Relaxed surfaces of GeO2 (P42/mnm)

Miller indices refer to the conventional cell with roughly a = 4.4 Å, c = 2.9 Å. A slab's termination, or an adsorbate's site, needn't be the most stable one. Unless it was free, the lattice is the bulk crystal's, which may come from another functional.

A (100) slab (8 Ge and 16 O atoms), relaxed in r2SCAN+rVV10:
24
Lattice="2.8691 0 0 0 4.3972 0 0 0 30.9992" pbc="T T F"
O 1.435 3.754 6.831
Ge 0 4.285 7.798
O 1.435 0.968 8.569
O 0 3.09 9.186
Ge 1.435 2.166 9.995
O 0 1.307 10.839
O 1.435 3.504 11.355
Ge 0 4.366 12.199
O 1.435 0.831 13.047
O 0 3.028 13.551
Ge 1.435 2.169 14.4
O 0 1.31 15.25
O 1.435 3.509 15.749
Ge 0 4.368 16.6
O 1.435 0.83 17.449
O 0 3.03 17.952
Ge 1.435 2.167 18.8
O 0 1.305 19.644
O 1.435 3.506 20.16
Ge 0 4.365 21.004
O 1.435 0.891 21.813
O 0 3.167 22.43
Ge 1.435 2.086 23.202
O 0 1.556 24.168

A (110) slab (10 Ge and 20 O atoms), relaxed in r2SCAN+rVV10:
30
Lattice="2.8691 0 0 0 6.2186 0 0 0 28.754" pbc="T T F"
O 0 0 6.892
Ge 1.435 0 7.96
O 1.435 1.955 8.012
O 1.435 4.264 8.012
Ge 0 3.109 8.29
O 0 0 9.335
O 0 3.109 10.086
Ge 0 0 11.198
O 1.435 1.224 11.265
Ge 1.435 3.109 11.324
O 1.435 4.994 11.265
O 0 3.109 12.489
O 0 0 13.156
Ge 1.435 0 14.377
O 1.435 1.908 14.377
Ge 0 3.109 14.377
O 1.435 4.311 14.377
O 0 0 15.598
O 0 3.109 16.264
Ge 1.435 3.109 17.43
O 1.435 1.224 17.489
O 1.435 4.994 17.489
Ge 0 0 17.556
O 0 3.109 18.668
O 0 0 19.419
Ge 0 3.109 20.464
O 1.435 1.955 20.742
O 1.435 4.264 20.742
Ge 1.435 0 20.794
O 0 0 21.862

A (310) slab (16 Ge and 32 O atoms), relaxed in r2SCAN+rVV10 with the first 20 atoms held:
48
Lattice="2.8691 0 0 0 13.9052 0 0 0 26.6454" pbc="T T F"
O 1.435 1.7 11.122
O 0 13.365 11.352
Ge 0 2.781 11.662
Ge 1.435 9.734 11.662
O 0 6.102 11.972
O 1.435 3.862 12.202
O 1.435 11.434 12.512
O 0 9.193 12.743
Ge 1.435 5.562 13.052
Ge 0 12.515 13.052
O 0 1.931 13.362
O 1.435 13.596 13.593
O 1.435 7.262 13.903
O 0 5.022 14.133
Ge 1.435 1.391 14.443
Ge 0 8.343 14.443
O 0 11.665 14.753
O 1.435 9.424 14.983
O 1.435 3.091 15.293
O 0 0.85 15.524
O 1.435 0.317 6.771
Ge 0 1.19 7.474
O 1.435 2.426 7.842
O 0 4.716 7.792
O 1.435 10.218 8.157
Ge 1.435 4.105 8.673
Ge 0 11.043 8.897
O 0 0.561 9.208
O 1.435 12.273 9.342
O 1.435 6.048 9.587
O 0 3.641 9.979
Ge 1.435 0.005 10.271
Ge 0 6.884 10.333
O 0 10.274 10.581
O 1.435 8.09 10.713
Ge 0 4.177 15.83
Ge 1.435 11.015 15.922
O 0 7.562 16.155
O 1.435 5.252 16.367
O 0 10.628 16.947
O 1.435 12.864 16.926
Ge 0 0.062 17.147
Ge 1.435 6.88 17.253
O 0 3.373 17.54
O 1.435 1.041 17.975
O 0 6.666 18.347
Ge 1.435 2.768 18.71
O 0 2.66 19.803

A (210) slab (12 Ge and 24 O atoms), relaxed in r2SCAN+rVV10 with the first 16 atoms held:
36
Lattice="2.8691 0 0 0 9.8325 0 0 0 26.2442" pbc="T T F"
O 0 1.365 10.883
Ge 0 7.866 11.046
O 0 4.534 11.209
O 1.435 9.012 11.428
Ge 1.435 0.983 12.029
O 1.435 2.787 12.63
O 0 7.265 12.849
Ge 0 3.933 13.013
O 0 0.601 13.176
O 1.435 5.079 13.395
Ge 1.435 6.883 13.996
O 1.435 8.686 14.597
O 0 3.332 14.816
Ge 0 0 14.979
O 0 6.501 15.142
O 1.435 1.146 15.361
O 0 8.831 6.903
Ge 1.435 8.865 8.006
O 1.435 0.872 8.475
O 0 5.313 8.91
Ge 0 1.933 9.169
O 1.435 3.073 9.248
O 0 8.473 9.249
Ge 1.435 5.027 9.97
O 1.435 6.758 10.696
Ge 1.435 2.913 15.955
O 1.435 4.701 16.655
O 0 9.228 16.766
Ge 0 5.936 16.867
O 0 2.564 17.095
O 1.435 6.885 17.488
Ge 1.435 8.921 18.116
O 1.435 0.887 18.698
Ge 0 2.151 18.906
O 0 8.463 19.082
O 1.435 3.126 19.465

A (100) slab (12 Ge and 24 O atoms), relaxed in r2SCAN+rVV10 with the first 12 atoms held:
36
Lattice="2.8691 0 0 0 4.3972 0 0 0 39.7936" pbc="T T F"
O 1.435 3.543 15.744
Ge 0 0 16.599
O 1.435 0.854 17.453
O 0 3.053 17.943
Ge 1.435 2.199 18.797
O 0 1.344 19.652
O 1.435 3.543 20.142
Ge 0 0 20.996
O 1.435 0.854 21.851
O 0 3.053 22.34
Ge 1.435 2.199 23.195
O 0 1.344 24.049
O 1.435 3.782 6.831
Ge 0 4.314 7.797
O 1.435 0.996 8.57
O 0 3.118 9.185
Ge 1.435 2.196 9.995
O 0 1.336 10.839
O 1.435 3.533 11.354
Ge 0 4.395 12.199
O 1.435 0.859 13.049
O 0 3.056 13.548
Ge 1.435 2.199 14.399
O 0 1.343 15.253
O 1.435 3.542 24.541
Ge 0 0.001 25.394
O 1.435 0.857 26.245
O 0 3.057 26.745
Ge 1.435 2.197 27.595
O 0 1.335 28.439
O 1.435 3.534 28.954
Ge 0 4.394 29.798
O 1.435 0.919 30.608
O 0 3.195 31.224
Ge 1.435 2.115 31.996
O 0 1.584 32.962
